Relaxed structures: P-3m1 CaMg2Bi2(0001) on R-3 ZnPtF6(01-12)

4 cells of CaMg2Bi2(0001) on 3 of ZnPtF6(01-12), with [11-20] along [2-1-10]; the film is strained by +3.2% and −1.5% in the plane and −0.4% along its normal. The learned potential PET-MAD placed the film on the substrate, for up to three pairs of terminations. DFT then relaxed up to 6 Å on each side of the interface, with the rest of the substrate held and the rest of the film rigid, and the same atoms of each slab alone.

The interface (24 Bi, 12 Ca, 90 F, 24 Mg, 15 Pt and 15 Zn atoms), relaxed in r2SCAN+rVV10:
180
Lattice="4.8846 0 0 0 16.1557 0 0 0 53.76" pbc="T T F"
F 3.167 4.907 6.686
F 3.167 10.292 6.686
F 3.167 15.677 6.686
F 1.583 2.999 7.838
F 1.583 8.384 7.838
F 1.583 13.769 7.838
F 0.874 0.302 7.858
F 0.874 5.687 7.858
F 0.874 11.072 7.858
Pt 2.44 4.661 8.412
Pt 2.44 10.046 8.412
Pt 2.44 15.432 8.412
Zn 0.079 1.945 8.597
Zn 0.079 7.33 8.597
Zn 0.079 12.716 8.597
F 4.012 3.636 8.941
F 4.012 9.021 8.941
F 4.012 14.407 8.941
F 3.281 0.951 8.966
F 3.281 6.336 8.966
F 3.281 11.722 8.966
F 1.676 4.379 10.233
F 1.676 9.764 10.233
F 1.676 15.149 10.233
F 0.845 1.685 10.384
F 0.845 7.071 10.384
F 0.845 12.456 10.384
F 3.326 2.418 11.508
F 4.087 5.148 11.526
F 3.326 7.803 11.508
F 4.087 10.534 11.526
F 3.326 13.188 11.508
F 4.087 15.919 11.526
Pt 0.007 1.435 12.126
Zn 2.434 4.13 12.083
Pt 0.007 6.82 12.126
Zn 2.434 9.515 12.083
Pt 0.007 12.205 12.126
Zn 2.434 14.901 12.083
F 1.589 0.464 12.701
F 0.797 3.119 12.686
F 1.589 5.849 12.701
F 0.797 8.504 12.686
F 1.589 11.234 12.701
F 0.797 13.889 12.686
F 4.093 1.187 13.878
F 3.234 3.893 13.945
F 4.093 6.572 13.878
F 3.234 9.278 13.945
F 4.093 11.957 13.878
F 3.234 14.663 13.945
F 1.645 1.961 15.137
F 0.853 4.616 15.122
F 1.645 7.346 15.137
F 0.853 10.001 15.122
F 1.645 12.731 15.137
F 0.853 15.386 15.122
Zn 0 0.955 15.713
Pt 2.442 3.647 15.713
Zn 0 6.34 15.713
Pt 2.442 9.033 15.713
Zn 0 11.725 15.713
Pt 2.442 14.418 15.713
F 4.031 2.679 16.305
F 3.24 5.334 16.29
F 4.031 8.064 16.305
F 3.24 10.719 16.29
F 4.031 13.449 16.305
F 3.24 16.104 16.29
F 0.791 0.723 17.549
F 1.651 3.402 17.481
F 0.791 6.108 17.549
F 1.651 8.787 17.481
F 0.791 11.493 17.549
F 1.651 14.172 17.481
F 3.296 1.446 18.726
F 4.087 4.176 18.741
F 3.296 6.831 18.726
F 4.087 9.561 18.741
F 3.296 12.216 18.726
F 4.087 14.947 18.741
Zn 2.431 13.929 19.242
Pt 4.873 0.472 19.294
Zn 2.444 3.199 19.33
Pt 4.871 5.852 19.3
Pt 0.015 11.239 19.3
Zn 2.465 8.509 19.484
F 0.768 2.152 19.848
F 0.78 7.537 19.834
F 1.638 10.328 19.816
F 1.563 4.872 19.887
F 0.843 12.925 19.899
F 1.548 15.596 19.912
F 3.986 0.149 20.987
F 4.022 5.449 20.997
F 3.409 8.005 21.146
F 4.187 11.065 21.103
F 2.994 2.81 21.239
F 1.319 9.133 22.072
F 1.232 0.988 22.327
F 1.392 6.353 22.26
F 0.58 3.705 22.393
F 1.982 12.093 22.48
Zn 0.586 10.674 22.618
F 3.053 14.679 22.718
Zn 4.578 5.516 22.924
Zn 4.459 16.083 22.867
Pt 2.089 2.636 22.952
Pt 2.86 7.451 22.963
F 3.569 1.533 23.607
F 2.976 4.235 23.588
F 4.316 8.496 23.867
Pt 2.575 13.222 23.986
F 4.715 11.221 24.245
F 0.474 15.58 24.451
F 1.207 2.457 24.699
F 0.024 5.704 24.85
F 2.392 7.086 24.878
F 2.264 11.717 25.277
Mg 4.248 7.36 25.448
F 3.07 14.396 25.525
Mg 0.528 11.322 25.967
Mg 4.618 15.286 26.13
Mg 1.441 2.904 26.531
Bi 3.887 1.54 27.609
Bi 3.987 9.311 27.588
Bi 1.471 5.609 27.738
Bi 1.301 13.547 27.891
Ca 1.466 0.237 29.39
Ca 3.917 4.139 29.441
Ca 3.75 12.041 29.418
Ca 1.551 8.237 29.482
Bi 1.47 2.842 31.311
Bi 3.924 6.849 31.299
Bi 1.431 10.896 31.325
Bi 3.92 14.906 31.251
Mg 3.909 1.512 32.273
Mg 1.466 5.551 32.273
Mg 3.909 9.59 32.273
Mg 1.466 13.629 32.273
Mg 1.47 2.806 34.246
Mg 3.912 6.845 34.246
Mg 1.47 10.884 34.246
Mg 3.912 14.923 34.246
Bi 3.91 1.491 35.229
Bi 1.468 5.53 35.229
Bi 3.91 9.569 35.229
Bi 1.468 13.608 35.229
Ca 1.467 0.14 37.069
Ca 3.909 4.179 37.069
Ca 1.467 8.217 37.069
Ca 3.909 12.256 37.069
Bi 1.465 2.827 38.907
Bi 3.907 6.866 38.907
Bi 1.465 10.905 38.907
Bi 3.907 14.944 38.907
Mg 3.909 1.512 39.892
Mg 1.466 5.551 39.892
Mg 3.909 9.59 39.892
Mg 1.466 13.629 39.892
Mg 1.47 2.806 41.864
Mg 3.912 6.845 41.864
Mg 1.47 10.884 41.864
Mg 3.912 14.923 41.864
Bi 3.91 1.491 42.847
Bi 1.468 5.53 42.847
Bi 3.91 9.569 42.847
Bi 1.468 13.608 42.847
Ca 1.471 0.153 44.701
Ca 3.913 4.192 44.701
Ca 1.471 8.231 44.701
Ca 3.913 12.27 44.701
Bi 1.463 2.829 46.663
Bi 3.905 6.868 46.663
Bi 1.463 10.907 46.663
Bi 3.905 14.946 46.663
Mg 3.903 1.522 47.248
Mg 1.461 5.561 47.248
Mg 3.903 9.6 47.248
Mg 1.461 13.639 47.248

The strained slab of P-3m1 CaMg2Bi2(0001) alone (24 Bi, 12 Ca and 24 Mg atoms), relaxed in r2SCAN+rVV10:
60
Lattice="4.8846 0 0 0 16.1557 0 0 0 33.6" pbc="T T F"
Mg 1.265 2.822 6.594
Mg 3.707 6.861 6.594
Mg 1.266 10.9 6.594
Mg 3.706 14.938 6.594
Bi 3.707 1.517 7.202
Bi 1.265 5.556 7.202
Bi 3.708 9.595 7.203
Bi 1.264 13.634 7.203
Ca 1.268 0.142 9.181
Ca 3.71 4.181 9.181
Ca 1.266 8.22 9.181
Ca 3.712 12.259 9.181
Bi 1.268 2.846 11.01
Bi 3.71 6.885 11.01
Bi 1.268 10.924 11.01
Bi 3.71 14.962 11.01
Mg 3.71 1.538 12.003
Mg 1.268 5.577 12.003
Mg 3.71 9.616 12.003
Mg 1.268 13.655 12.003
Mg 1.271 2.832 13.976
Mg 3.713 6.871 13.976
Mg 1.271 10.91 13.976
Mg 3.713 14.949 13.976
Bi 3.711 1.517 14.959
Bi 1.269 5.556 14.959
Bi 3.711 9.595 14.959
Bi 1.269 13.634 14.959
Ca 1.268 0.166 16.799
Ca 3.71 4.205 16.799
Ca 1.268 8.244 16.799
Ca 3.71 12.283 16.799
Bi 1.266 2.853 18.637
Bi 3.708 6.892 18.637
Bi 1.266 10.931 18.637
Bi 3.708 14.97 18.637
Mg 3.71 1.538 19.622
Mg 1.268 5.577 19.622
Mg 3.71 9.616 19.622
Mg 1.268 13.655 19.622
Mg 1.271 2.832 21.595
Mg 3.713 6.871 21.595
Mg 1.271 10.91 21.595
Mg 3.713 14.949 21.595
Bi 3.711 1.517 22.578
Bi 1.269 5.556 22.578
Bi 3.711 9.595 22.578
Bi 1.269 13.634 22.578
Ca 1.272 0.179 24.431
Ca 3.714 4.218 24.431
Ca 1.272 8.257 24.431
Ca 3.714 12.296 24.431
Bi 1.264 2.855 26.393
Bi 3.706 6.894 26.393
Bi 1.264 10.933 26.393
Bi 3.706 14.972 26.393
Mg 3.704 1.548 26.978
Mg 1.262 5.587 26.978
Mg 3.704 9.626 26.978
Mg 1.262 13.665 26.978
